Relaxed structures: GaP0.5625Sb0.4375/AlAs0.9375Sb0.0625 on GaAs(001)

Each layer is strained to the substrate's lattice, and an alloy is one quasirandom cell.

A superlattice of the two layers (Al24As23Ga24P15Sb10), relaxed in r2SCAN:
96
Lattice="7.9917 0 0 0 7.9917 0 0 0 34.5879" pbc="T T T"
Ga 0.114 0.019 0.702
Ga 3.87 7.986 0.734
Ga 7.988 3.971 0.832
Ga 4.003 3.995 0.857
P 1.975 0.017 2.143
Sb 6.005 0.005 2.211
P 1.984 3.982 2.157
P 6.016 3.968 2.228
Ga 1.915 5.992 3.443
Ga 1.989 2.006 3.528
Ga 6.137 5.853 3.65
Ga 5.993 2.111 3.73
P 0.068 2.02 4.963
P 3.916 2.029 4.977
P 0.101 5.968 4.967
Sb 3.952 5.979 5.053
Ga 0.119 0.006 6.293
Ga 0.141 3.988 6.322
Ga 3.853 0.184 6.46
Ga 3.828 3.827 6.495
P 1.936 0.054 7.847
Sb 6.033 0.07 7.882
P 1.93 3.943 7.857
Sb 6.03 3.94 7.89
Ga 1.972 5.976 9.112
Ga 1.869 2.022 9.282
Ga 5.963 6.006 9.418
Ga 6.186 1.999 9.598
P 0.123 2.037 10.91
Sb 3.94 2.015 10.907
Sb 0.07 5.982 10.888
Sb 3.878 5.96 10.908
Ga 0.167 0.163 12.318
Ga 0.052 3.859 12.441
Ga 3.792 7.989 12.495
Ga 3.972 3.979 12.606
Sb 6.032 0.03 13.806
P 6.056 3.928 13.84
P 1.917 0.05 13.901
P 1.952 3.951 13.895
Ga 6.173 5.848 15.213
Ga 1.843 5.989 15.155
Ga 1.978 2.01 15.311
Ga 6 2.103 15.375
Sb 3.993 5.979 16.615
P 0.011 2.021 16.702
P 3.977 2.031 16.683
P 0.025 5.965 16.683
Al 7.989 0.002 18.006
Al 4.004 0.136 18.101
Al 0.027 3.99 18.052
Al 3.97 3.878 18.151
As 1.979 0.015 19.487
As 6.019 0.018 19.493
As 1.974 3.98 19.549
As 6.017 3.982 19.501
Al 6.015 1.999 20.943
Al 2.001 6.006 20.934
Al 5.994 5.996 20.921
Al 1.982 1.984 20.956
As -0.001 1.994 22.374
As 4.002 1.993 22.368
As 4 5.998 22.371
As 7.99 5.998 22.368
Al 0 0.014 23.795
Al 4 0.001 23.813
Al 0.002 3.982 23.79
Al 3.998 3.994 23.808
As 1.985 0.02 25.234
As 6.01 0.02 25.233
As 1.985 3.974 25.234
As 6.011 3.974 25.234
Al 1.904 5.994 26.624
Al 6.092 5.996 26.62
Al 1.995 1.996 26.712
Al 5.999 1.993 26.709
As 4 1.99 28.154
As 7.99 1.991 28.155
Sb 4.001 6 28.153
As 7.991 5.998 28.158
Al 0.004 0.004 29.613
Al 7.98 3.989 29.589
Al 3.995 0.093 29.701
Al 4.01 3.9 29.675
As 1.979 3.98 31.03
As 1.979 0.012 31.1
As 6.016 0.012 31.094
As 6.015 3.98 31.085
Al 1.991 2.034 32.501
Al 6.006 1.998 32.534
Al 1.996 5.954 32.486
Al 5.995 5.99 32.519
As 0.019 2.03 33.926
As 3.983 2.026 33.942
As 0.015 5.959 33.939
As 3.979 5.959 33.937
